Relaxed crystal structures

ScPtSn (Pnma), relaxed in r2SCAN:
{"group": "Pnma", "cell": {"a": 6.853, "b": 4.4, "c": 7.922}, "sites": [["Sc", "4c", 0.0087, 0.25, 0.191], ["Pt", "4c", 0.2708, 0.25, 0.9087], ["Sn", "4c", 0.1758, 0.25, 0.5856]]}

ZrPtSn (Pnma), relaxed in r2SCAN:
{"group": "Pnma", "cell": {"a": 6.991, "b": 4.26, "c": 7.973}, "sites": [["Zr", "4c", 0.024, 0.25, 0.2005], ["Sn", "4c", 0.2468, 0.25, 0.8893], ["Pt", "4c", 0.1364, 0.25, 0.5674]]}

RhPtSn (Pnma), relaxed in r2SCAN:
{"group": "Pnma", "cell": {"a": 5.805, "b": 4.139, "c": 8.224}, "sites": [["Rh", "4c", 0.0622, 0.25, 0.212], ["Sn", "4c", 0.186, 0.25, 0.8951], ["Pt", "4c", 0.148, 0.25, 0.5714]]}

LuPtSn (Pnma), relaxed in r2SCAN:
{"group": "Pnma", "cell": {"a": 7.072, "b": 4.472, "c": 7.986}, "sites": [["Lu", "4c", 0.0108, 0.25, 0.1926], ["Pt", "4c", 0.2774, 0.25, 0.9072], ["Sn", "4c", 0.1753, 0.25, 0.5837]]}

ThPtSn (Pnma), relaxed in r2SCAN:
{"group": "Pnma", "cell": {"a": 7.461, "b": 4.595, "c": 8.2}, "sites": [["Th", "4c", 0.0126, 0.25, 0.1917], ["Pt", "4c", 0.2797, 0.25, 0.9101], ["Sn", "4c", 0.1746, 0.25, 0.5859]]}

RhPtSn (Pnma), relaxed in r2SCAN:
{"group": "Pnma", "cell": {"a": 5.614, "b": 4.292, "c": 8.149}, "sites": [["Pt", "4c", 0.0433, 0.25, 0.2174], ["Sn", "4c", 0.2035, 0.25, 0.8984], ["Rh", "4c", 0.1709, 0.25, 0.5709]]}
